Relaxed surfaces of Ir2TeSn (Pmmn)

Miller indices refer to the conventional cell with roughly a = 4.0 Å, b = 5.5 Å, c = 7.0 Å. A slab's termination, or an adsorbate's site, needn't be the most stable one. Unless it was free, the lattice is the bulk crystal's, which may come from another functional.

A (001) slab (8 Ir, 4 Sn and 4 Te atoms), relaxed in RPBE:
16
Lattice="4.1094 0 0 0 5.6185 0 0 0 27.2889" pbc="T T F"
Te 1.027 1.405 7.218
Ir 3.082 2.876 8.313
Ir 3.082 5.552 8.313
Sn 1.027 4.214 9.534
Sn 3.082 1.405 10.58
Ir 1.027 0.028 11.901
Ir 1.027 2.781 11.901
Te 3.082 4.214 12.988
Te 1.027 1.405 14.301
Ir 3.082 2.837 15.388
Ir 3.082 5.59 15.388
Sn 1.027 4.214 16.709
Sn 3.082 1.405 17.755
Ir 1.027 0.066 18.976
Ir 1.027 2.743 18.976
Te 3.082 4.214 20.071

A (001) slab with H added as an adsorbate (1 H, 16 Ir, 8 Sn and 8 Te atoms), relaxed in RPBE with the first 16 atoms held:
33
Lattice="4.1094 5.6185 0 -4.1094 5.6185 0 0 0 27.2889" pbc="T T F"
Te 1.027 1.405 5.968
Te 1.027 7.023 5.968
Ir -1.027 2.876 7.063
Ir -1.027 5.552 7.063
Ir 3.082 5.552 7.063
Ir -1.027 8.494 7.063
Sn -3.082 4.214 8.284
Sn 1.027 4.214 8.284
Sn -1.027 1.405 9.33
Sn -1.027 7.023 9.33
Ir 1.027 2.781 10.651
Ir -3.082 5.646 10.651
Ir 1.027 5.646 10.651
Ir 1.027 8.4 10.651
Te -1.027 4.214 11.738
Te 3.082 4.214 11.738
Te -3.081 7.022 13.043
Te 1.029 7.023 13.052
Ir -1.014 2.826 14.139
Ir -1.038 5.6 14.138
Ir 3.096 5.6 14.141
Ir -1.039 8.445 14.137
Sn 1.029 4.229 15.413
Sn 1.029 9.816 15.411
Sn -1.012 1.403 16.519
Sn -1.039 7.021 16.515
Ir 1.028 5.655 17.704
Ir 1.028 8.388 17.699
Ir 1.029 2.789 17.772
Ir -3.079 5.636 17.772
Te -1.025 4.211 18.841
Te -1.024 9.831 18.84
H -3.058 7.021 18.862

A (001) slab with S added as an adsorbate (16 Ir, 1 S, 8 Sn and 8 Te atoms), relaxed in RPBE with the first 16 atoms held:
33
Lattice="4.1094 5.6185 0 -4.1094 5.6185 0 0 0 27.2889" pbc="T T F"
Te 1.027 1.405 5.968
Te 1.027 7.023 5.968
Ir -1.027 2.876 7.063
Ir -1.027 5.552 7.063
Ir 3.082 5.552 7.063
Ir -1.027 8.494 7.063
Sn -3.082 4.214 8.284
Sn 1.027 4.214 8.284
Sn -1.027 1.405 9.33
Sn -1.027 7.023 9.33
Ir 1.027 2.781 10.651
Ir -3.082 5.646 10.651
Ir 1.027 5.646 10.651
Ir 1.027 8.4 10.651
Te -1.027 4.214 11.738
Te 3.082 4.214 11.738
Te -3.081 7.023 13.043
Te 1.028 7.023 13.043
Ir -1.027 2.828 14.133
Ir -1.027 5.599 14.138
Ir 3.082 5.599 14.137
Ir -1.026 8.446 14.134
Sn 1.028 4.245 15.419
Sn 1.028 9.8 15.422
Sn -1.029 1.407 16.509
Sn -1.021 7.025 16.511
Ir 1.03 5.65 17.737
Ir 1.032 8.396 17.742
Ir 1.033 2.791 17.828
Ir -3.082 5.637 17.834
Te -1.024 4.216 18.879
Te -1.026 9.832 18.88
S 1.02 1.407 19.628

A (001) slab with S added as an adsorbate (16 Ir, 1 S, 8 Sn and 8 Te atoms), relaxed in RPBE with the first 16 atoms held:
33
Lattice="4.1094 5.6185 0 -4.1094 5.6185 0 0 0 27.2889" pbc="T T F"
Te 1.027 1.405 5.968
Te 1.027 7.023 5.968
Ir -1.027 2.876 7.063
Ir -1.027 5.552 7.063
Ir 3.082 5.552 7.063
Ir -1.027 8.494 7.063
Sn -3.082 4.214 8.284
Sn 1.027 4.214 8.284
Sn -1.027 1.405 9.33
Sn -1.027 7.023 9.33
Ir 1.027 2.781 10.651
Ir -3.082 5.646 10.651
Ir 1.027 5.646 10.651
Ir 1.027 8.4 10.651
Te -1.027 4.214 11.738
Te 3.082 4.214 11.738
Te -3.098 6.976 13.05
Te 1.038 6.99 13.075
Ir -1.045 8.444 14.014
Ir -0.969 2.802 14.11
Ir -1.107 5.525 14.166
Ir 3.082 5.559 14.381
Sn 1.039 9.724 15.524
Sn 0.989 4.235 15.59
Sn -1.02 7.083 16.33
Sn -0.785 1.444 16.602
Ir 1.125 8.055 17.664
Ir 1.337 2.67 17.995
Ir -2.947 5.336 18.042
Ir 0.225 5.425 18.08
Te 2.686 4.752 18.976
Te -1.246 3.542 19.268
S -1.579 6.723 19.252
